Relaxed structures: Ba4NiO6

One point defect at a time was put into Ba4NiO6: O vacancy; Ni interstitial. The perfect cell has 44 atoms. Its lattice was held, and the atoms relaxed.

Ba4NiO6 (R-3c), relaxed in HSE06:
{"group": "R-3c", "cell": {"a": 10.069, "c": 12.61}, "sites": [["Ba", "6a", 0, 0, 0.25], ["Ba", "18e", 0, 0.3739, 0.75], ["Ni", "6b", 0, 0, 0], ["O", "36f", 0.0202, 0.1681, 0.911]]}

Ba4NiO6 (R-3c), relaxed in r2SCAN+rVV10:
{"group": "R-3c", "cell": {"a": 10.017, "c": 12.602}, "sites": [["Ba", "6a", 0, 0, 0.25], ["Ba", "18e", 0, 0.3684, 0.75], ["Ni", "6b", 0, 0, 0], ["O", "36f", 0.018, 0.169, 0.9104]]}

A neutral O vacancy in Ba4NiO6 (R-3c), 44-atom cell, spin-polarized, relaxed in HSE06:
43
Lattice="-5.0345 -8.72 0 10.069 0 0 -5.0345 -2.9067 8.4066" pbc="T T T"
O 4.328 -1.192 0.809
O 4.135 -4.092 0.919
Ba 1.854 -9.005 1.034
O 4.048 -7.383 1.014
Ba -0.107 -5.834 1.01
O -3.486 -8.456 1.134
O 6.661 -3.091 1.08
Ba 1.892 -2.459 1.06
Ba 6.226 -5.772 1.19
O -0.63 -1.393 1.174
Ni 4.99 -2.731 2.005
Ba 2.99 -5.417 2.907
O 0.905 -7.113 3.046
O 0.605 -4.315 3.031
Ba -1.306 -8.696 3.147
O -1.584 -5.907 3.132
Ba -5.054 -8.402 3.179
Ba -1.712 -3.094 3.161
O 3.459 -2.694 3.199
O 5.962 -1.664 3.294
O -4.795 -5.714 3.839
Ni 0.034 -5.785 4.183
O -5.954 -9.912 5.086
O -3.445 -8.859 5.16
Ba 5.06 -3.212 5.153
Ba 1.335 -2.864 5.241
Ba 1.724 -8.491 5.264
O -0.566 -7.243 5.336
O 1.708 -5.668 5.26
O -0.848 -4.461 5.322
Ba -2.963 -6.147 5.429
Ni -4.976 -8.825 6.363
O 0.629 -10.194 7.188
O 3.493 -3.121 7.216
Ba -1.853 -9.092 7.3
O -6.623 -8.462 7.279
Ba 0.14 -5.726 7.35
O -4.06 -4.193 7.335
Ba -6.892 -11.254 7.363
O -4.148 -7.437 7.422
Ba -6.268 -5.761 7.424
O -4.301 -10.353 7.564
Ni 0.002 -11.594 8.376

A neutral O vacancy in Ba4NiO6 (R-3c), 44-atom cell, spin-polarized, relaxed in PBEsol:
43
Lattice="-4.9889 -8.641 0 9.9778 0 0 -4.9889 -2.8803 8.3528" pbc="T T T"
O 4.266 -1.183 0.802
O 4.101 -4.067 0.896
Ba 1.832 -8.908 1.039
O 4.007 -7.285 1.02
Ba -0.127 -5.787 1.008
O 6.618 -3.04 1.066
Ba 1.846 -2.472 1.058
O -3.434 -8.399 1.153
Ba 6.198 -5.709 1.207
O -0.654 -1.388 1.183
Ni 4.945 -2.708 1.991
Ba 2.968 -5.392 2.862
O 0.89 -7.079 3.014
O 0.613 -4.257 2.994
Ba -1.336 -8.621 3.135
O -1.606 -5.833 3.118
Ba -1.692 -3.041 3.148
Ba -5.024 -8.312 3.184
O 3.405 -2.678 3.18
O 5.895 -1.612 3.274
O -4.728 -5.656 3.791
Ni 0.036 -5.731 4.157
O -5.887 -9.862 5.057
O -3.391 -8.77 5.123
Ba 5.025 -3.197 5.093
Ba 1.703 -8.44 5.223
O 1.737 -5.636 5.23
Ba 1.362 -2.834 5.2
O -0.574 -7.193 5.319
O -0.834 -4.39 5.302
Ba -2.942 -6.07 5.422
Ni -4.933 -8.743 6.323
O 0.65 -10.094 7.123
O 3.439 -3.074 7.147
Ba -1.809 -8.975 7.248
O -6.58 -8.406 7.237
Ba 0.155 -5.671 7.3
O -4.025 -4.187 7.278
Ba -1.839 -2.529 7.305
O -4.115 -7.361 7.397
Ba 3.736 -5.716 7.356
O -4.241 -10.259 7.514
Ni 0 -11.49 8.323

A neutral O vacancy in Ba4NiO6 (R-3c), 44-atom cell, spin-polarized, relaxed in r2SCAN:
43
Lattice="-5.0395 -8.7287 0 10.0791 0 0 -5.0395 -2.9096 8.4321" pbc="T T T"
O 4.324 -1.198 0.816
O 4.144 -4.104 0.908
Ba 1.852 -9.001 1.046
O 4.055 -7.372 1.023
Ba -0.125 -5.847 1.015
O 6.679 -3.081 1.081
Ba 1.871 -2.49 1.065
O -3.479 -8.477 1.152
Ba 6.258 -5.773 1.2
O -0.648 -1.395 1.186
Ni 4.995 -2.736 2.009
Ba 2.998 -5.439 2.893
O 0.898 -7.137 3.049
O 0.614 -4.312 3.03
O -1.606 -5.903 3.148
Ba -1.34 -8.707 3.161
Ba -5.071 -8.399 3.206
Ba -1.713 -3.081 3.175
O 3.45 -2.706 3.206
O 5.959 -1.647 3.302
O -4.789 -5.712 3.846
Ni 0.035 -5.79 4.196
O -5.951 -9.942 5.106
O -3.438 -8.859 5.177
Ba 5.07 -3.224 5.152
Ba 1.722 -8.518 5.273
O 1.735 -5.683 5.273
O -0.841 -4.448 5.346
Ba 1.366 -2.864 5.251
O -0.573 -7.255 5.362
Ba -2.97 -6.137 5.469
Ni -4.983 -8.832 6.384
O 0.647 -10.201 7.204
O 3.485 -3.111 7.229
Ba -1.835 -9.073 7.32
O -6.643 -8.483 7.303
Ba 3.782 -5.773 7.43
Ba 0.155 -5.727 7.371
O -4.068 -4.214 7.354
Ba -1.856 -2.554 7.375
O -4.156 -7.441 7.46
O -4.298 -10.36 7.58
Ni 0.002 -11.606 8.403

A neutral O vacancy in Ba4NiO6 (R-3c), 44-atom cell, spin-polarized, relaxed in r2SCAN+rVV10:
43
Lattice="-5.0086 -8.6752 0 10.0173 0 0 -5.0086 -2.8917 8.4013" pbc="T T T"
O 4.294 -1.19 0.816
O 4.12 -4.084 0.891
Ba 1.837 -8.937 1.047
O 4.031 -7.318 1.02
Ba -0.134 -5.821 1.014
O 6.648 -3.06 1.074
Ba 1.847 -2.494 1.062
O -3.451 -8.43 1.156
Ba -3.779 -5.738 1.184
O -0.651 -1.387 1.187
Ni 4.965 -2.724 2.001
Ba 2.983 -5.418 2.867
O 0.89 -7.103 3.038
O 0.612 -4.285 3.012
O -1.606 -5.863 3.145
Ba -1.353 -8.655 3.151
Ba -5.047 -8.339 3.199
Ba -1.705 -3.055 3.166
O 3.423 -2.697 3.194
O 5.919 -1.633 3.289
O -4.751 -5.663 3.828
Ni 0.036 -5.756 4.181
O -5.913 -9.887 5.089
Ba 5.041 -3.21 5.13
O -3.414 -8.796 5.157
Ba 1.71 -8.477 5.25
O 1.741 -5.652 5.249
Ba 1.376 -2.846 5.227
O -0.572 -7.213 5.349
O -0.832 -4.413 5.327
Ba -2.954 -6.086 5.464
Ni -4.954 -8.776 6.362
O 0.65 -10.135 7.178
O 3.457 -3.086 7.201
Ba -1.815 -8.998 7.293
O -6.613 -8.434 7.281
Ba 0.165 -5.684 7.342
O -4.044 -4.195 7.328
Ba -1.84 -2.551 7.342
O -4.132 -7.392 7.446
Ba 3.745 -5.741 7.4
O -4.268 -10.299 7.549
Ni 0.001 -11.534 8.374

A neutral Ni interstitial in Ba4NiO6 (R-3c), 44-atom cell, spin-polarized, relaxed in HSE06:
45
Lattice="-5.0345 -8.72 0 10.069 0 0 -5.0345 -2.9067 8.4066" pbc="T T T"
Ba 2.124 -2.399 0.369
O 4.539 -1.449 0.779
O 4.174 -4.289 0.921
O -3.481 -8.454 1.014
Ba -3.722 -5.765 1.072
O 6.751 -3.005 1.059
Ba 1.736 -8.889 1.161
O 4.057 -7.454 1.159
Ba 0.007 -5.361 1.155
O 0.092 -2.368 1.853
Ni 5.086 -2.903 2.007
O 3.416 -2.775 2.872
Ba -1.326 -8.665 2.957
O 0.898 -7.014 3.04
O -1.584 -5.898 3.123
Ba -4.975 -8.823 3.152
Ba 3.201 -5.544 3.152
Ni 1.553 -2.69 3.152
O 5.9 -1.577 3.182
O 5.625 -4.285 3.265
Ba -1.902 -3.184 3.348
O 0.695 -4.346 3.433
Ni -0.029 -5.856 4.298
O -3.03 -9.984 4.452
O -5.642 -7.241 5.146
Ba -3.239 -5.948 5.144
Ba 4.64 -2.687 5.15
Ba 1.82 -8.379 5.233
O -0.773 -7.349 5.246
O -6.042 -9.933 5.291
O 1.627 -5.759 5.384
O -1.015 -4.656 5.526
Ba 1.015 -3.039 5.936
Ni -5.204 -8.588 6.435
O 0.553 -9.84 7.059
O -4.233 -3.981 7.054
Ba -1.919 -9.03 7.329
O -4.033 -7.314 7.28
Ba -7.059 -11.026 7.356
Ba 0.146 -6.066 7.356
Ba 3.745 -5.759 7.383
O 3.316 -3.07 7.432
O -4.505 -9.951 7.658
O -6.858 -8.306 7.652
Ni -0.03 -11.414 8.276

A neutral Ni interstitial in Ba4NiO6 (R-3c), 44-atom cell, spin-polarized, relaxed in PBEsol:
45
Lattice="-4.9889 -8.641 0 9.9778 0 0 -4.9889 -2.8803 8.3528" pbc="T T T"
Ba 2.104 -2.4 0.362
O 4.489 -1.402 0.751
O 4.131 -4.285 0.902
O -3.434 -8.396 1.017
O 6.766 -2.95 1.017
Ba 1.722 -8.77 1.146
Ba -3.669 -5.716 1.075
O 4.038 -7.356 1.154
Ba 0.009 -5.282 1.158
O 0.093 -2.39 1.869
Ni 5.051 -2.864 1.986
O 3.334 -2.798 2.826
Ba -1.327 -8.559 2.904
O 0.882 -6.961 3.001
Ba -4.929 -8.746 3.132
O -1.602 -5.832 3.091
Ba 3.182 -5.511 3.132
Ni 1.527 -2.645 3.132
O 5.852 -1.528 3.174
O 5.587 -4.245 3.264
O 0.756 -4.287 3.439
Ba -1.902 -3.131 3.36
Ni -0.045 -5.807 4.279
O -2.966 -9.917 4.396
O -5.626 -7.175 5.11
Ba -3.244 -5.877 5.118
Ba 4.57 -2.649 5.106
O -5.978 -9.865 5.248
Ba 1.796 -8.321 5.19
O -0.828 -7.334 5.247
O 1.645 -5.721 5.363
O -1.03 -4.589 5.514
Ba 1.027 -3.022 5.903
Ni -5.159 -8.514 6.397
O 0.585 -9.767 7.017
O -4.205 -3.956 6.982
O -4.018 -7.226 7.244
Ba -6.965 -10.979 7.309
Ba -1.898 -8.918 7.273
Ba 0.143 -6.008 7.309
Ba 3.683 -5.696 7.345
O 3.278 -3.014 7.374
O -4.449 -9.857 7.636
O -6.801 -8.271 7.601
Ni -0.025 -11.311 8.221

A neutral Ni interstitial in Ba4NiO6 (R-3c), 44-atom cell, spin-polarized, relaxed in r2SCAN:
45
Lattice="-5.0395 -8.7287 0 10.0791 0 0 -5.0395 -2.9096 8.4321" pbc="T T T"
Ba 2.128 -2.417 0.359
O 4.541 -1.437 0.765
O 4.179 -4.312 0.921
O -3.476 -8.475 1.02
O 6.8 -2.994 1.049
Ba -3.708 -5.775 1.085
Ba 1.74 -8.872 1.163
O 4.073 -7.445 1.165
Ba 0.009 -5.341 1.165
O 0.102 -2.392 1.873
Ni 5.095 -2.9 2.006
Ba -1.34 -8.655 2.941
O 3.387 -2.804 2.853
O 0.892 -7.021 3.038
O -1.603 -5.888 3.124
Ba -4.978 -8.835 3.162
Ba 3.215 -5.569 3.162
Ni 1.554 -2.691 3.162
O 5.901 -1.556 3.2
O 5.634 -4.282 3.286
Ba -1.914 -3.167 3.383
O 0.735 -4.335 3.472
Ni -0.036 -5.863 4.318
O -3.019 -10.013 4.451
Ba 1.816 -8.405 5.24
O -5.668 -7.25 5.159
Ba -3.266 -5.943 5.161
Ba 4.621 -2.678 5.159
O -6.041 -9.957 5.304
O -0.807 -7.386 5.275
O 1.645 -5.775 5.403
O -1.026 -4.651 5.559
Ba 1.029 -3.052 5.965
Ni -5.213 -8.598 6.456
O 0.57 -9.859 7.088
O -4.245 -3.988 7.059
Ba -1.921 -9.018 7.344
O -4.051 -7.309 7.303
Ba -7.046 -11.072 7.378
Ba 0.154 -6.087 7.378
Ba 3.731 -5.754 7.412
O 3.316 -3.055 7.453
O -4.502 -9.956 7.697
O -6.865 -8.332 7.668
Ni -0.027 -11.423 8.3

A neutral Ni interstitial in Ba4NiO6 (R-3c), 44-atom cell, spin-polarized, relaxed in r2SCAN+rVV10:
45
Lattice="-5.0086 -8.6752 0 10.0173 0 0 -5.0086 -2.8917 8.4013" pbc="T T T"
Ba 2.124 -2.417 0.349
O 4.521 -1.427 0.744
O 4.148 -4.291 0.922
O -3.445 -8.434 1.021
O 6.769 -2.978 1.05
Ba -3.674 -5.747 1.087
Ba 1.734 -8.803 1.161
O 4.053 -7.388 1.159
Ba 0.006 -5.295 1.162
O 0.088 -2.371 1.851
Ni 5.068 -2.879 1.998
O 3.364 -2.77 2.836
Ba -1.339 -8.597 2.916
O 0.884 -6.975 3.023
O -1.602 -5.851 3.114
Ba -4.954 -8.771 3.15
Ba 3.195 -5.534 3.15
Ni 1.535 -2.658 3.15
O 5.868 -1.538 3.187
O 5.598 -4.253 3.278
Ba -1.902 -3.139 3.385
O 0.717 -4.298 3.465
Ni -0.041 -5.828 4.303
O -2.999 -9.937 4.45
O -5.646 -7.204 5.142
Ba -3.261 -5.904 5.14
Ba 4.583 -2.653 5.139
Ba 1.805 -8.367 5.214
O -6 -9.908 5.28
O -0.806 -7.351 5.251
O 1.642 -5.738 5.378
O -1.025 -4.629 5.557
Ba 1.031 -3.048 5.951
Ni -5.179 -8.551 6.431
O -4.218 -3.968 7.024
O 0.574 -9.798 7.066
Ba -1.913 -8.958 7.301
O -4.026 -7.263 7.275
Ba -6.99 -11.026 7.351
Ba 0.168 -6.075 7.351
Ba 3.706 -5.715 7.401
O 3.295 -3.036 7.427
O -6.828 -8.288 7.636
O -4.472 -9.898 7.678
Ni -0.022 -11.357 8.271
